Relaxed structures from a DFT study of CH4 adsorbed on fluorinated monoclinic HfO2(-111), with 18.3 F per nm²

They can include metastable forms and reference structures, such as a clean host or a free molecule. Learned potentials proposed many of the starting structures, and made any amorphous part.

A slab (CF48H4Hf36O48), relaxed in r2SCAN+rVV10 with the first 48 atoms held:
137
Lattice="11.8704 0 0 -4.9449 11.0328 0 0 0 28" pbc="T T F"
F 9.338 1.95 5.002
F 3.736 5.632 5
F -1.868 9.308 5
F 6.496 1.331 5.55
F 0.893 5.012 5.549
F 7.156 8.689 5.55
F 2.478 2.905 5.79
F 8.741 6.584 5.793
F 3.136 10.257 5.793
F -0.059 2.375 5.91
F 6.208 6.051 5.912
F 0.603 9.726 5.913
F 7.902 3.656 6.112
F 2.297 7.333 6.113
F -3.308 11.009 6.113
F 10.588 0.273 6.436
F 4.982 3.952 6.436
F -0.624 7.63 6.437
O 4.238 0.622 6.831
Hf 9.644 2.478 6.787
O -1.368 4.301 6.831
Hf 4.039 6.155 6.787
O 4.898 7.978 6.832
Hf -1.566 9.832 6.787
Hf 6.326 0.195 7.047
Hf 0.721 3.875 7.045
Hf 6.986 7.552 7.046
Hf 3.796 2.488 7.232
Hf -1.809 6.166 7.234
Hf 4.457 9.844 7.234
F 8.348 0.873 7.5
F 2.743 4.551 7.499
F -2.862 8.229 7.502
Hf 0.484 0.349 7.714
Hf 6.749 4.027 7.713
Hf 1.143 7.705 7.713
F 1.806 2.053 7.871
O 5.873 2.157 7.941
F 8.072 5.729 7.873
O 0.267 5.835 7.941
F 2.467 9.407 7.875
O 6.533 9.512 7.942
O -0.677 2.062 8.205
O 5.588 5.74 8.205
O -0.017 9.419 8.206
O 8.494 3.226 8.455
O 2.889 6.904 8.455
O -2.716 10.583 8.455
O 3.81 2.913 9.171
O -1.794 6.591 9.171
O 4.472 10.269 9.173
O 6.602 0.202 9.48
O 0.995 3.879 9.478
O 7.261 7.557 9.479
O 0.211 0.251 9.816
O 6.477 3.928 9.815
O 0.871 7.606 9.815
Hf 5.503 1.972 10.089
Hf -0.101 5.65 10.089
Hf 6.164 9.327 10.09
O 4.211 0.419 10.269
Hf -0.293 2.311 10.298
O -1.395 4.097 10.268
Hf 5.972 5.988 10.296
O 4.871 7.774 10.27
Hf 0.368 9.666 10.298
O 9.631 1.683 10.536
Hf 8.53 3.47 10.513
O 4.025 5.362 10.533
Hf 2.924 7.148 10.513
O -1.579 9.039 10.536
Hf -2.68 10.825 10.514
Hf 8.343 0.129 10.717
Hf 2.738 3.809 10.716
Hf -2.867 7.486 10.715
O 1.76 1.852 10.988
O 8.025 5.529 10.986
O 2.421 9.205 10.988
O 7.244 1.902 11.335
O 1.638 5.58 11.332
O -3.966 9.258 11.331
O 4.431 2.866 11.637
O -1.174 6.54 11.638
O 5.092 10.218 11.642
O -0.262 2.555 12.353
O 5.998 6.221 12.351
O 0.399 9.906 12.353
O 2.653 0.051 12.606
O 8.916 3.728 12.607
O 3.312 7.403 12.606
F 0.171 0.054 12.933
O 2.366 3.621 12.858
F 6.437 3.724 12.942
O -3.24 7.296 12.854
F 0.83 7.403 12.94
O 3.027 10.971 12.856
Hf 1.491 1.758 13.086
Hf 7.755 5.435 13.084
Hf 2.151 9.11 13.089
F 5.49 1.218 13.311
F -0.112 4.893 13.315
F 6.156 8.559 13.304
Hf 4.444 3.284 13.575
Hf -1.163 6.959 13.575
Hf 5.11 10.636 13.577
Hf 7.52 1.895 13.753
Hf 1.912 5.575 13.766
Hf -3.692 9.25 13.766
O 9.608 1.472 13.951
Hf -1.412 3.298 14.037
O 4.001 5.152 13.972
Hf 4.854 6.975 14.034
O -1.6 8.829 13.963
Hf -0.75 10.655 14.036
F 3.248 1.829 14.38
F -2.359 5.504 14.379
F 3.914 9.182 14.38
F 0.335 2.116 14.693
F 6.603 5.8 14.691
F 0.996 9.473 14.693
F 8.323 3.371 14.913
F 2.708 7.067 14.907
F -2.888 10.738 14.908
F 5.769 2.867 15.015
F 0.168 6.54 15.014
F 6.469 10.189 14.993
F 7.33 0.747 15.238
F 1.749 4.428 15.257
F 8.031 8.092 15.251
F 4.51 0.148 15.819
F -1.082 3.843 15.812
F 5.172 7.508 15.816
H 10.838 1.062 16.811
H 4.515 10.955 16.887
H 9.183 1.674 17.081
C 9.874 0.855 17.271
H 10.015 0.749 18.344

A slab (CF48H4Hf36O48), relaxed in r2SCAN+rVV10 with the first 48 atoms held:
137
Lattice="11.8704 0 0 -4.9449 11.0328 0 0 0 28" pbc="T T F"
F 9.338 1.95 5.002
F 3.736 5.632 5
F -1.868 9.308 5
F 6.496 1.331 5.55
F 0.893 5.012 5.549
F 7.156 8.689 5.55
F 2.478 2.905 5.79
F 8.741 6.584 5.793
F 3.136 10.257 5.793
F -0.059 2.375 5.91
F 6.208 6.051 5.912
F 0.603 9.726 5.913
F 7.902 3.656 6.112
F 2.297 7.333 6.113
F -3.308 11.009 6.113
F 10.588 0.273 6.436
F 4.982 3.952 6.436
F -0.624 7.63 6.437
O 4.238 0.622 6.831
Hf 9.644 2.478 6.787
O -1.368 4.301 6.831
Hf 4.039 6.155 6.787
O 4.898 7.978 6.832
Hf -1.566 9.832 6.787
Hf 6.326 0.195 7.047
Hf 0.721 3.875 7.045
Hf 6.986 7.552 7.046
Hf 3.796 2.488 7.232
Hf -1.809 6.166 7.234
Hf 4.457 9.844 7.234
F 8.348 0.873 7.5
F 2.743 4.551 7.499
F -2.862 8.229 7.502
Hf 0.484 0.349 7.714
Hf 6.749 4.027 7.713
Hf 1.143 7.705 7.713
F 1.806 2.053 7.871
O 5.873 2.157 7.941
F 8.072 5.729 7.873
O 0.267 5.835 7.941
F 2.467 9.407 7.875
O 6.533 9.512 7.942
O -0.677 2.062 8.205
O 5.588 5.74 8.205
O -0.017 9.419 8.206
O 8.494 3.226 8.455
O 2.889 6.904 8.455
O -2.716 10.583 8.455
O 3.81 2.912 9.171
O -1.794 6.591 9.171
O 4.472 10.268 9.173
O 6.602 0.202 9.481
O 0.995 3.879 9.478
O 7.261 7.557 9.479
O 0.211 0.251 9.816
O 6.477 3.927 9.815
O 0.871 7.606 9.815
Hf 5.503 1.972 10.089
Hf -0.101 5.649 10.089
Hf 6.164 9.327 10.09
O 4.212 0.419 10.27
Hf -0.293 2.311 10.298
O -1.395 4.097 10.268
Hf 5.972 5.988 10.296
O 4.871 7.774 10.27
Hf 0.368 9.666 10.298
O 9.631 1.683 10.537
Hf 8.53 3.47 10.513
O 4.025 5.361 10.533
Hf 2.924 7.147 10.513
O -1.578 9.039 10.536
Hf -2.68 10.825 10.514
Hf 8.343 0.129 10.718
Hf 2.737 3.809 10.715
Hf -2.867 7.486 10.715
O 1.76 1.852 10.988
O 8.025 5.529 10.985
O 2.421 9.205 10.989
O 7.244 1.902 11.335
O 1.638 5.58 11.331
O -3.965 9.258 11.331
O 4.432 2.867 11.637
O -1.174 6.54 11.638
O 5.092 10.217 11.643
O -0.262 2.556 12.353
O 5.998 6.219 12.351
O 0.399 9.906 12.354
O 2.653 0.051 12.606
O 8.917 3.729 12.606
O 3.312 7.402 12.607
F 0.171 0.054 12.933
O 2.366 3.621 12.857
F 6.438 3.723 12.943
O -3.24 7.296 12.854
F 0.83 7.403 12.94
O 3.027 10.97 12.856
Hf 1.491 1.758 13.086
Hf 7.755 5.435 13.083
Hf 2.151 9.11 13.089
F 5.489 1.218 13.31
F -0.111 4.893 13.315
F 6.156 8.558 13.303
Hf 4.444 3.283 13.575
Hf -1.163 6.959 13.575
Hf 5.11 10.636 13.578
Hf 7.519 1.894 13.754
Hf 1.912 5.575 13.766
Hf -3.692 9.249 13.767
O 9.607 1.471 13.95
Hf -1.413 3.297 14.036
O 4.001 5.151 13.973
Hf 4.854 6.974 14.033
O -1.6 8.828 13.963
Hf -0.75 10.654 14.035
F 3.248 1.83 14.38
F -2.36 5.504 14.379
F 3.914 9.182 14.381
F 0.334 2.114 14.693
F 6.603 5.798 14.691
F 0.995 9.471 14.693
F 8.323 3.369 14.913
F 2.708 7.066 14.908
F -2.888 10.737 14.908
F 5.77 2.866 15.015
F 0.168 6.54 15.014
F 6.47 10.186 14.992
F 7.327 0.744 15.238
F 1.749 4.427 15.257
F 8.032 8.09 15.252
F 4.511 0.15 15.818
F -1.082 3.843 15.811
F 5.173 7.508 15.815
H 10.819 1.032 16.788
H 4.454 10.973 16.835
H 9.19 1.687 17.108
C 9.855 0.838 17.253
H 10.008 0.679 18.318

A slab (CF48H4Hf36O48), relaxed in r2SCAN+rVV10 with the first 48 atoms held:
137
Lattice="11.8704 0 0 -4.9449 11.0328 0 0 0 28" pbc="T T F"
F 9.338 1.95 5.002
F 3.736 5.632 5
F -1.868 9.308 5
F 6.496 1.331 5.55
F 0.893 5.012 5.549
F 7.156 8.689 5.55
F 2.478 2.905 5.79
F 8.741 6.584 5.793
F 3.136 10.257 5.793
F -0.059 2.375 5.91
F 6.208 6.051 5.912
F 0.603 9.726 5.913
F 7.902 3.656 6.112
F 2.297 7.333 6.113
F -3.308 11.009 6.113
F 10.588 0.273 6.436
F 4.982 3.952 6.436
F -0.624 7.63 6.437
O 4.238 0.622 6.831
Hf 9.644 2.478 6.787
O -1.368 4.301 6.831
Hf 4.039 6.155 6.787
O 4.898 7.978 6.832
Hf -1.566 9.832 6.787
Hf 6.326 0.195 7.047
Hf 0.721 3.875 7.045
Hf 6.986 7.552 7.046
Hf 3.796 2.488 7.232
Hf -1.809 6.166 7.234
Hf 4.457 9.844 7.234
F 8.348 0.873 7.5
F 2.743 4.551 7.499
F -2.862 8.229 7.502
Hf 0.484 0.349 7.714
Hf 6.749 4.027 7.713
Hf 1.143 7.705 7.713
F 1.806 2.053 7.871
O 5.873 2.157 7.941
F 8.072 5.729 7.873
O 0.267 5.835 7.941
F 2.467 9.407 7.875
O 6.533 9.512 7.942
O -0.677 2.062 8.205
O 5.588 5.74 8.205
O -0.017 9.419 8.206
O 8.494 3.226 8.455
O 2.889 6.904 8.455
O -2.716 10.583 8.455
O 3.811 2.913 9.172
O -1.794 6.59 9.172
O 4.472 10.27 9.172
O 6.601 0.202 9.479
O 0.997 3.88 9.48
O 7.261 7.556 9.479
O 0.211 0.251 9.816
O 6.476 3.929 9.816
O 0.871 7.605 9.815
Hf 5.504 1.972 10.089
Hf -0.102 5.65 10.09
Hf 6.164 9.327 10.089
O 4.211 0.419 10.271
Hf -0.292 2.311 10.298
O -1.394 4.097 10.269
Hf 5.973 5.988 10.298
O 4.87 7.774 10.268
Hf 0.367 9.666 10.296
O 9.632 1.684 10.537
Hf 8.53 3.47 10.514
O 4.026 5.361 10.536
Hf 2.925 7.148 10.512
O -1.58 9.039 10.533
Hf -2.681 10.825 10.514
Hf 8.343 0.131 10.715
Hf 2.738 3.807 10.717
Hf -2.868 7.487 10.717
O 1.761 1.85 10.988
O 8.025 5.529 10.988
O 2.42 9.207 10.986
O 7.245 1.903 11.331
O 1.639 5.579 11.336
O -3.967 9.258 11.332
O 4.432 2.863 11.642
O -1.174 6.544 11.638
O 5.091 10.218 11.639
O -0.261 2.552 12.353
O 6.003 6.234 12.353
O 0.393 9.897 12.352
O 2.652 0.048 12.607
O 8.918 3.729 12.605
O 3.312 7.407 12.606
F 0.17 0.048 12.941
O 2.367 3.615 12.856
F 6.436 3.732 12.933
O -3.24 7.299 12.858
F 0.833 7.401 12.943
O 3.025 10.974 12.854
Hf 1.49 1.755 13.089
Hf 7.756 5.435 13.086
Hf 2.149 9.112 13.084
F 5.495 1.204 13.302
F -0.116 4.896 13.31
F 6.154 8.571 13.316
Hf 4.449 3.281 13.577
Hf -1.162 6.961 13.576
Hf 5.102 10.636 13.575
Hf 7.518 1.894 13.767
Hf 1.914 5.572 13.753
Hf -3.694 9.253 13.768
O 9.61 1.473 13.963
Hf -1.411 3.299 14.035
O 4.002 5.149 13.95
Hf 4.852 6.975 14.035
O -1.605 8.829 13.973
Hf -0.751 10.652 14.034
F 3.254 1.828 14.381
F -2.358 5.508 14.381
F 3.905 9.182 14.379
F 0.335 2.116 14.693
F 6.599 5.792 14.693
F 0.997 9.476 14.691
F 8.322 3.382 14.908
F 2.717 7.048 14.912
F -2.897 10.744 14.908
F 5.81 2.831 14.992
F 0.163 6.545 15.016
F 6.434 10.217 15.014
F 1.72 4.423 15.237
F 7.372 0.735 15.252
F 8.014 8.105 15.258
F 4.514 0.154 15.815
F -1.095 3.826 15.818
F 5.183 7.52 15.811
H 3.812 3.596 16.845
H 5.209 4.716 16.794
H 3.564 5.343 17.09
C 4.244 4.51 17.253
H 4.39 4.371 18.322

A slab (CF48H4Hf36O48), relaxed in r2SCAN+rVV10 with the first 48 atoms held:
137
Lattice="11.8704 0 0 -4.9449 11.0328 0 0 0 28" pbc="T T F"
F 9.338 1.95 5.002
F 3.736 5.632 5
F -1.868 9.308 5
F 6.496 1.331 5.55
F 0.893 5.012 5.549
F 7.156 8.689 5.55
F 2.478 2.905 5.79
F 8.741 6.584 5.793
F 3.136 10.257 5.793
F -0.059 2.375 5.91
F 6.208 6.051 5.912
F 0.603 9.726 5.913
F 7.902 3.656 6.112
F 2.297 7.333 6.113
F -3.308 11.009 6.113
F 10.588 0.273 6.436
F 4.982 3.952 6.436
F -0.624 7.63 6.437
O 4.238 0.622 6.831
Hf 9.644 2.478 6.787
O -1.368 4.301 6.831
Hf 4.039 6.155 6.787
O 4.898 7.978 6.832
Hf -1.566 9.832 6.787
Hf 6.326 0.195 7.047
Hf 0.721 3.875 7.045
Hf 6.986 7.552 7.046
Hf 3.796 2.488 7.232
Hf -1.809 6.166 7.234
Hf 4.457 9.844 7.234
F 8.348 0.873 7.5
F 2.743 4.551 7.499
F -2.862 8.229 7.502
Hf 0.484 0.349 7.714
Hf 6.749 4.027 7.713
Hf 1.143 7.705 7.713
F 1.806 2.053 7.871
O 5.873 2.157 7.941
F 8.072 5.729 7.873
O 0.267 5.835 7.941
F 2.467 9.407 7.875
O 6.533 9.512 7.942
O -0.677 2.062 8.205
O 5.588 5.74 8.205
O -0.017 9.419 8.206
O 8.494 3.226 8.455
O 2.889 6.904 8.455
O -2.716 10.583 8.455
O 3.811 2.912 9.171
O -1.794 6.59 9.172
O 4.472 10.269 9.172
O 6.601 0.202 9.479
O 0.997 3.88 9.48
O 7.261 7.556 9.479
O 0.211 0.251 9.816
O 6.476 3.929 9.815
O 0.871 7.605 9.815
Hf 5.504 1.972 10.089
Hf -0.102 5.65 10.089
Hf 6.164 9.327 10.089
O 4.211 0.419 10.271
Hf -0.292 2.311 10.298
O -1.394 4.097 10.269
Hf 5.973 5.988 10.298
O 4.87 7.774 10.268
Hf 0.367 9.665 10.296
O 9.632 1.684 10.536
Hf 8.53 3.47 10.514
O 4.026 5.361 10.536
Hf 2.925 7.147 10.512
O -1.58 9.039 10.533
Hf -2.681 10.825 10.513
Hf 8.343 0.131 10.715
Hf 2.738 3.806 10.717
Hf -2.868 7.486 10.717
O 1.761 1.85 10.988
O 8.025 5.529 10.988
O 2.42 9.206 10.986
O 7.245 1.903 11.331
O 1.639 5.579 11.335
O -3.967 9.258 11.332
O 4.432 2.863 11.641
O -1.174 6.544 11.638
O 5.091 10.218 11.638
O -0.261 2.551 12.353
O 6.003 6.233 12.353
O 0.392 9.897 12.352
O 2.652 0.048 12.607
O 8.918 3.729 12.605
O 3.312 7.407 12.607
F 0.17 0.048 12.94
O 2.367 3.615 12.856
F 6.436 3.731 12.932
O -3.24 7.298 12.858
F 0.833 7.401 12.943
O 3.025 10.974 12.854
Hf 1.49 1.755 13.089
Hf 7.756 5.435 13.086
Hf 2.15 9.112 13.084
F 5.495 1.203 13.302
F -0.116 4.895 13.31
F 6.154 8.57 13.315
Hf 4.449 3.281 13.577
Hf -1.162 6.961 13.576
Hf 5.102 10.636 13.575
Hf 7.518 1.894 13.766
Hf 1.914 5.572 13.754
Hf -3.694 9.253 13.767
O 9.61 1.473 13.963
Hf -1.411 3.298 14.035
O 4.002 5.148 13.951
Hf 4.853 6.974 14.036
O -1.605 8.829 13.973
Hf -0.751 10.652 14.034
F 3.254 1.827 14.381
F -2.357 5.507 14.38
F 3.905 9.182 14.379
F 0.335 2.116 14.693
F 6.599 5.792 14.693
F 0.998 9.476 14.691
F 8.322 3.383 14.908
F 2.718 7.047 14.913
F -2.897 10.743 14.908
F 5.809 2.831 14.992
F 0.164 6.544 15.016
F 6.434 10.217 15.014
F 1.722 4.422 15.238
F 7.371 0.735 15.252
F 8.014 8.104 15.257
F 4.513 0.153 15.815
F -1.095 3.826 15.818
F 5.183 7.521 15.811
H 3.815 3.618 16.848
H 5.224 4.724 16.803
H 3.585 5.366 17.102
C 4.257 4.526 17.261
H 4.401 4.379 18.329
